Relaxed structures from a DFT study of Ni on W's site at the 1/2⟨111⟩ 71° mixed dislocation in W (Im-3m)

They can include metastable forms and reference structures, such as a clean host or a free molecule. Learned potentials proposed many of the starting structures, and made any amorphous part.

The defect in the dipole's cell (NiW608), relaxed in PBEsol with the first 420 atoms held:
609
Lattice="37.532 0 -0.4553 1.2473 31.2353 0.4388 0 0 8.1959" pbc="T T T"
W 36.922 8.81 -0.157
W 33.022 10.916 -0.154
W 36.726 13.341 -0.213
W 33.29 2.059 -0.055
W 29.279 4.149 -0.1
W 21.42 4.219 -0.142
W 37.208 4.397 -0.07
W 25.363 6.362 -0.116
W 33.159 6.452 -0.11
W 17.566 6.561 -0.118
W 29.231 8.595 -0.12
W 21.526 8.669 -0.101
W 25.385 10.83 -0.106
W 17.797 11.057 -0.054
W 29.192 13.066 -0.135
W 21.614 13.177 -0.065
W 37.399 0.061 0.01
W 13.908 8.953 -0.039
W 6.756 9.249 0.12
W 10.371 11.446 0.058
W 6.653 13.708 0.131
W 2.994 11.273 0.212
W 3.523 6.744 0.343
W 3.838 2.419 0.469
W 7.911 0.322 0.568
W 7.907 4.784 0.565
W 15.943 0.062 0.672
W 11.978 2.424 0.666
W 35.546 11.012 0.735
W 35.432 15.554 0.689
W 24.043 4.155 0.781
W 31.907 4.207 0.823
W 16.131 4.413 0.751
W 27.957 6.356 0.797
W 20.171 6.474 0.792
W 35.771 6.537 0.798
W 12.288 6.76 0.789
W 24.091 8.611 0.802
W 31.803 8.641 0.783
W 16.423 8.842 0.838
W 27.934 10.818 0.79
W 20.313 10.959 0.836
W 24.13 13.098 0.822
W 31.718 13.124 0.751
W 35.968 2.169 0.872
W 12.826 11.303 0.92
W 16.62 13.393 0.892
W 16.709 17.959 0.935
W 9.076 9.259 1.008
W 9.16 13.718 0.997
W 12.926 15.843 0.955
W 9.161 18.182 1.005
W 5.337 20.39 1.029
W 12.977 20.359 0.983
W 1.452 22.523 1.033
W 9.16 22.655 1.008
W 13.052 24.835 1.013
W 5.264 24.85 1.003
W 1.271 26.945 0.972
W 9.16 27.111 1.008
W 5.193 29.272 0.968
W 13.122 29.267 1.047
W 5.451 11.428 1.072
W 1.678 13.475 1.123
W 5.385 15.907 1.051
W 1.591 18.018 1.079
W 1.912 8.925 1.174
W 2.36 4.516 1.311
W 6.277 6.861 1.318
W 2.561 0.18 1.399
W 6.558 2.53 1.437
W 37.383 29.07 1.386
W 10.575 0.283 1.526
W 37.806 20.226 1.523
W 37.581 24.701 1.46
W 14.682 2.297 1.61
W 10.719 4.663 1.593
W 34.229 13.221 1.635
W 37.92 15.684 1.569
W 26.66 4.128 1.707
W 18.784 4.309 1.671
W 34.549 4.293 1.742
W 22.768 6.404 1.702
W 30.556 6.389 1.712
W 14.949 6.658 1.708
W 26.66 8.584 1.707
W 18.968 8.748 1.732
W 34.368 8.715 1.682
W 30.483 10.849 1.685
W 22.843 10.88 1.731
W 26.659 13.057 1.709
W 11.452 9.096 1.848
W 15.3 11.17 1.795
W 19.111 13.28 1.779
W 15.421 15.735 1.838
W 7.911 11.514 1.931
W 11.654 13.638 1.864
W 7.902 15.95 1.929
W 11.69 18.141 1.892
W 15.507 20.279 1.878
W 7.886 20.421 1.924
W 4.017 22.598 1.932
W 11.729 22.629 1.912
W 7.863 24.883 1.917
W 3.912 27.032 1.891
W 11.777 27.084 1.933
W 7.839 29.327 1.903
W 4.376 9.074 2.019
W 4.16 13.613 1.998
W 4.102 18.114 1.963
W 15.78 29.173 1.978
W 0.517 11.131 2.072
W 0.861 6.637 2.158
W 35.952 31.177 2.249
W 5.245 0.282 2.342
W 1.129 2.289 2.257
W 5.096 4.655 2.27
W 9.261 2.533 2.429
W 13.256 0.18 2.469
W 17.369 2.176 2.541
W 9.531 6.867 2.54
W 36.726 13.341 2.519
W 32.94 15.429 2.542
W 36.627 17.897 2.471
W 29.279 4.149 2.632
W 21.42 4.219 2.59
W 13.451 4.529 2.555
W 25.363 6.362 2.616
W 33.159 6.452 2.622
W 17.566 6.561 2.614
W 29.231 8.595 2.612
W 21.526 8.669 2.631
W 36.922 8.81 2.575
W 25.385 10.83 2.626
W 33.022 10.916 2.578
W 29.192 13.066 2.597
W 37.399 0.061 2.742
W 33.29 2.059 2.677
W 37.208 4.397 2.662
W 13.908 8.953 2.693
W 17.797 11.057 2.678
W 21.614 13.177 2.667
W 14.137 13.515 2.74
W 17.91 15.619 2.723
W 10.371 11.446 2.79
W 10.42 15.925 2.807
W 14.206 18.062 2.78
W 6.628 18.173 2.849
W 10.435 20.409 2.82
W 6.588 22.644 2.835
W 14.294 22.57 2.815
W 2.66 24.786 2.824
W 10.456 24.877 2.831
W 6.541 27.09 2.815
W 2.529 29.18 2.769
W 10.478 29.326 2.844
W 6.756 9.249 2.852
W 2.994 11.273 2.944
W 6.653 13.708 2.863
W 2.88 15.809 2.904
W 2.798 20.323 2.869
W 14.401 27.02 2.856
W 3.523 6.744 3.075
W 3.838 2.419 3.201
W 7.911 0.322 3.3
W 7.907 4.784 3.297
W 15.943 0.062 3.404
W 11.978 2.424 3.398
W 35.432 15.554 3.421
W 24.043 4.155 3.513
W 16.131 4.413 3.483
W 27.957 6.356 3.529
W 20.171 6.474 3.524
W 35.771 6.537 3.53
W 12.288 6.76 3.521
W 24.091 8.611 3.534
W 31.803 8.641 3.515
W 27.934 10.818 3.522
W 35.546 11.012 3.467
W 31.718 13.124 3.483
W 35.968 2.169 3.604
W 31.907 4.207 3.555
W 16.423 8.842 3.57
W 20.313 10.959 3.568
W 24.13 13.098 3.554
W 16.62 13.393 3.624
W 9.076 9.259 3.741
W 12.826 11.303 3.652
W 9.16 13.718 3.729
W 12.926 15.843 3.687
W 16.709 17.959 3.667
W 9.161 18.182 3.737
W 12.977 20.359 3.715
W 9.16 22.655 3.74
W 13.052 24.835 3.745
W 5.264 24.85 3.735
W 1.271 26.945 3.704
W 9.16 27.111 3.74
W 5.193 29.272 3.7
W 5.451 11.428 3.804
W 5.385 15.907 3.783
W 1.591 18.018 3.811
W 5.337 20.39 3.761
W 1.452 22.523 3.765
W 13.122 29.267 3.779
W 1.912 8.925 3.906
W 1.678 13.475 3.855
W 2.36 4.516 4.043
W 6.277 6.861 4.05
W 2.561 0.18 4.131
W 37.383 29.07 4.118
W 6.558 2.53 4.169
W 37.581 24.701 4.192
W 10.576 0.283 4.258
W 14.682 2.297 4.342
W 10.719 4.663 4.325
W 37.92 15.684 4.301
W 37.806 20.226 4.255
W 26.66 4.128 4.439
W 18.784 4.309 4.403
W 22.768 6.404 4.434
W 30.556 6.389 4.444
W 14.949 6.658 4.44
W 26.66 8.584 4.439
W 34.368 8.715 4.414
W 30.483 10.849 4.417
W 26.659 13.057 4.441
W 34.229 13.221 4.367
W 34.549 4.293 4.474
W 18.968 8.748 4.464
W 22.843 10.88 4.463
W 15.3 11.17 4.526
W 19.111 13.28 4.511
W 11.452 9.096 4.58
W 11.655 13.638 4.596
W 15.421 15.735 4.57
W 11.69 18.141 4.624
W 15.507 20.279 4.61
W 11.729 22.629 4.644
W 7.863 24.883 4.649
W 3.912 27.032 4.623
W 7.839 29.327 4.635
W 7.911 11.514 4.663
W 4.16 13.613 4.73
W 7.902 15.95 4.661
W 4.102 18.114 4.695
W 7.886 20.421 4.656
W 4.017 22.598 4.664
W 11.777 27.084 4.665
W 15.78 29.173 4.71
W 4.376 9.074 4.751
W 0.517 11.131 4.804
W 0.861 6.637 4.89
W 1.129 2.289 4.989
W 5.096 4.655 5.002
W 35.952 31.177 4.981
W 5.245 0.282 5.074
W 13.256 0.18 5.201
W 9.261 2.533 5.161
W 36.627 17.897 5.203
W 17.369 2.176 5.273
W 21.42 4.219 5.322
W 13.451 4.529 5.287
W 25.363 6.362 5.348
W 17.566 6.561 5.346
W 9.53 6.866 5.272
W 29.231 8.595 5.344
W 36.922 8.81 5.307
W 33.022 10.916 5.31
W 29.192 13.066 5.329
W 36.726 13.341 5.251
W 32.94 15.429 5.274
W 33.29 2.059 5.409
W 29.279 4.149 5.364
W 37.207 4.397 5.394
W 33.159 6.452 5.354
W 21.526 8.669 5.363
W 13.908 8.953 5.425
W 25.385 10.83 5.358
W 17.797 11.057 5.41
W 21.614 13.177 5.399
W 37.399 0.061 5.474
W 10.371 11.446 5.522
W 14.137 13.515 5.472
W 17.91 15.619 5.455
W 10.42 15.925 5.539
W 14.206 18.062 5.511
W 14.294 22.57 5.547
W 6.541 27.09 5.547
W 2.529 29.18 5.501
W 6.756 9.249 5.584
W 6.653 13.708 5.595
W 2.88 15.809 5.636
W 6.628 18.173 5.581
W 2.798 20.323 5.601
W 10.435 20.409 5.552
W 6.588 22.644 5.567
W 2.66 24.786 5.556
W 10.456 24.877 5.563
W 14.401 27.02 5.588
W 10.478 29.326 5.576
W 2.994 11.273 5.676
W 3.523 6.744 5.807
W 3.838 2.419 5.933
W 7.911 0.322 6.032
W 7.907 4.784 6.029
W 15.943 0.062 6.136
W 11.978 2.424 6.13
W 24.043 4.155 6.245
W 16.131 4.413 6.215
W 31.803 8.641 6.246
W 35.546 11.012 6.199
W 31.718 13.124 6.215
W 35.432 15.554 6.153
W 35.968 2.169 6.336
W 31.907 4.207 6.287
W 27.957 6.356 6.261
W 20.171 6.474 6.256
W 35.771 6.537 6.262
W 12.288 6.76 6.253
W 24.091 8.611 6.266
W 16.423 8.842 6.302
W 27.934 10.818 6.254
W 20.313 10.959 6.3
W 24.13 13.098 6.286
W 12.826 11.303 6.384
W 16.62 13.393 6.356
W 12.926 15.843 6.419
W 16.709 17.959 6.399
W 12.977 20.359 6.447
W 1.271 26.945 6.436
W 5.193 29.272 6.432
W 9.076 9.26 6.472
W 5.451 11.428 6.536
W 9.16 13.718 6.46
W 5.385 15.907 6.515
W 1.591 18.018 6.543
W 9.161 18.182 6.469
W 5.337 20.39 6.493
W 1.452 22.523 6.497
W 9.16 22.655 6.472
W 13.052 24.835 6.477
W 5.264 24.85 6.467
W 9.16 27.111 6.472
W 13.122 29.267 6.511
W 1.912 8.925 6.638
W 1.678 13.475 6.587
W 2.36 4.516 6.775
W 6.277 6.861 6.782
W 2.561 0.18 6.863
W 6.558 2.53 6.901
W 37.581 24.701 6.924
W 37.383 29.07 6.85
W 10.575 0.283 6.99
W 37.92 15.684 7.033
W 37.806 20.226 6.987
W 14.682 2.297 7.074
W 18.784 4.309 7.135
W 10.719 4.663 7.057
W 34.368 8.715 7.146
W 30.483 10.849 7.149
W 34.229 13.221 7.099
W 26.66 4.128 7.171
W 34.549 4.293 7.206
W 22.768 6.404 7.166
W 30.556 6.389 7.176
W 14.949 6.658 7.172
W 26.66 8.584 7.171
W 18.968 8.748 7.196
W 22.843 10.88 7.195
W 26.659 13.057 7.173
W 19.111 13.28 7.243
W 11.452 9.096 7.312
W 15.3 11.17 7.259
W 11.654 13.638 7.328
W 15.421 15.735 7.302
W 15.507 20.279 7.342
W 7.911 11.514 7.395
W 7.902 15.95 7.393
W 4.102 18.114 7.427
W 11.69 18.141 7.356
W 7.886 20.421 7.388
W 4.017 22.598 7.396
W 11.729 22.629 7.376
W 7.863 24.883 7.381
W 3.912 27.032 7.355
W 11.777 27.084 7.397
W 15.78 29.173 7.442
W 7.839 29.327 7.367
W 4.376 9.074 7.483
W 0.517 11.131 7.536
W 4.16 13.613 7.462
W 0.861 6.637 7.622
W 1.129 2.289 7.721
W 5.096 4.655 7.734
W 35.952 31.177 7.713
W 5.245 0.282 7.806
W 13.256 0.18 7.933
W 9.261 2.532 7.893
W 36.627 17.897 7.935
W 17.369 2.176 8.005
W 13.451 4.529 8.019
W 9.531 6.866 8.004
W 32.94 15.429 8.006
W 14.137 13.515 8.204
W 17.91 15.619 8.187
W 14.206 18.062 8.244
W 2.529 29.18 8.234
W 10.42 15.925 8.271
W 6.628 18.173 8.313
W 2.798 20.323 8.333
W 10.435 20.409 8.284
W 6.588 22.644 8.299
W 14.294 22.57 8.279
W 2.66 24.786 8.288
W 10.456 24.877 8.295
W 14.401 27.02 8.32
W 6.541 27.09 8.279
W 10.478 29.326 8.308
W 2.88 15.809 8.368
W 25.342 1.908 -0.122
Ni 25.835 24.261 0.207
W 22.379 26.691 0.167
W 26.573 28.677 0.318
W 22.573 31.048 0.253
W 30.576 30.957 0.381
W 30.744 26.588 0.461
W 34.694 28.952 0.46
W 35.302 20.107 0.64
W 34.964 24.602 0.557
W 20.044 2.06 0.739
W 31.656 17.631 0.711
W 31.439 22.171 0.679
W 27.98 1.911 0.817
W 27.918 15.295 0.781
W 24.169 17.607 0.838
W 27.895 19.761 0.769
W 24.339 22.122 0.825
W 20.401 15.502 0.873
W 20.514 20.062 0.912
W 16.849 22.491 0.98
W 20.867 24.574 1.004
W 17.038 26.931 1.043
W 21.147 28.933 1.11
W 25.134 26.562 1.179
W 25.252 30.943 1.201
W 29.278 28.71 1.303
W 33.261 31.061 1.32
W 29.58 24.376 1.414
W 33.469 26.725 1.409
W 33.905 22.314 1.534
W 34.14 17.764 1.589
W 30.362 19.819 1.632
W 22.7 1.966 1.672
W 30.434 15.336 1.66
W 26.661 17.537 1.705
W 26.729 22.085 1.653
W 30.626 1.968 1.75
W 22.897 15.396 1.755
W 19.2 17.842 1.819
W 22.985 19.924 1.781
W 19.389 22.393 1.869
W 23.546 24.463 1.919
W 15.649 24.766 1.922
W 19.693 26.822 1.964
W 19.882 31.173 2.045
W 23.855 28.797 2.065
W 27.964 26.475 2.188
W 27.913 30.91 2.163
W 36.148 26.842 2.331
W 31.99 28.825 2.257
W 36.43 22.427 2.414
W 32.308 24.495 2.373
W 32.821 19.969 2.495
W 25.343 1.907 2.61
W 25.402 15.319 2.633
W 29.162 17.543 2.573
W 25.445 19.815 2.63
W 29.045 22.012 2.567
W 21.685 17.719 2.699
W 21.899 22.276 2.736
W 18.02 20.18 2.764
W 18.252 24.678 2.829
W 26.352 24.414 2.891
W 22.383 26.693 2.897
W 18.455 29.061 2.906
W 22.574 31.046 2.986
W 26.575 28.7 3.054
W 30.578 30.958 3.116
W 30.75 26.589 3.195
W 34.694 28.952 3.193
W 34.963 24.601 3.288
W 31.657 17.63 3.444
W 35.302 20.107 3.372
W 31.433 22.171 3.412
W 27.979 1.91 3.55
W 20.044 2.061 3.471
W 27.918 15.296 3.513
W 27.899 19.755 3.493
W 20.4 15.502 3.605
W 24.17 17.607 3.572
W 20.514 20.063 3.644
W 24.35 22.139 3.556
W 16.85 22.491 3.712
W 20.873 24.575 3.732
W 17.038 26.93 3.775
W 21.147 28.934 3.843
W 25.128 26.551 3.893
W 25.249 30.945 3.934
W 29.274 28.705 4.039
W 29.578 24.38 4.141
W 33.468 26.724 4.141
W 33.261 31.061 4.053
W 34.14 17.764 4.32
W 33.907 22.313 4.266
W 22.701 1.965 4.405
W 30.433 15.336 4.392
W 26.661 17.535 4.437
W 30.362 19.822 4.361
W 26.723 22.004 4.395
W 30.625 1.966 4.484
W 22.897 15.396 4.486
W 22.99 19.93 4.51
W 19.2 17.843 4.55
W 19.387 22.392 4.599
W 23.537 24.469 4.656
W 15.649 24.766 4.654
W 19.691 26.824 4.694
W 23.862 28.787 4.805
W 19.883 31.172 4.777
W 27.948 26.446 4.935
W 27.914 30.908 4.898
W 31.987 28.825 4.992
W 36.43 22.427 5.146
W 32.312 24.495 5.107
W 36.148 26.842 5.063
W 32.821 19.968 5.227
W 25.342 1.908 5.342
W 29.161 17.546 5.306
W 29.046 22.009 5.31
W 25.402 15.319 5.366
W 21.684 17.719 5.43
W 25.45 19.814 5.376
W 18.02 20.18 5.497
W 21.895 22.276 5.466
W 18.252 24.677 5.561
W 22.378 26.697 5.629
W 18.455 29.06 5.639
W 26.367 24.361 5.67
W 22.572 31.048 5.717
W 26.566 28.689 5.779
W 30.577 30.957 5.848
W 30.744 26.581 5.926
W 34.694 28.952 5.924
W 34.965 24.601 6.02
W 35.302 20.107 6.104
W 31.441 22.168 6.139
W 20.043 2.061 6.203
W 27.918 15.296 6.245
W 31.657 17.63 6.175
W 27.901 19.747 6.232
W 27.979 1.91 6.282
W 20.4 15.502 6.337
W 24.169 17.607 6.303
W 24.342 22.132 6.287
W 20.516 20.061 6.375
W 16.849 22.49 6.444
W 20.856 24.576 6.463
W 17.036 26.931 6.506
W 21.148 28.932 6.574
W 25.14 26.514 6.656
W 25.251 30.941 6.668
W 29.26 28.687 6.773
W 33.262 31.062 6.785
W 29.591 24.365 6.883
W 33.47 26.725 6.873
W 33.909 22.313 6.998
W 22.701 1.965 7.136
W 30.433 15.337 7.123
W 34.14 17.764 7.053
W 30.361 19.819 7.093
W 30.626 1.967 7.215
W 22.897 15.396 7.218
W 26.66 17.535 7.172
W 22.988 19.927 7.243
W 26.714 22.096 7.153
W 19.2 17.842 7.282
W 19.387 22.392 7.332
W 23.487 24.454 7.37
W 15.65 24.766 7.386
W 19.693 26.823 7.428
W 23.856 28.793 7.531
W 19.882 31.172 7.51
W 27.911 30.905 7.628
W 27.938 26.412 7.668
W 31.988 28.823 7.721
W 32.318 24.493 7.838
W 36.147 26.842 7.795
W 36.43 22.427 7.879
W 29.163 17.542 8.039
W 32.821 19.969 7.959
W 29.06 21.98 8.029
W 25.402 15.319 8.097
W 25.452 19.822 8.096
W 21.684 17.718 8.162
W 18.02 20.179 8.228
W 21.892 22.271 8.199
W 18.249 24.678 8.293
W 18.455 29.061 8.371
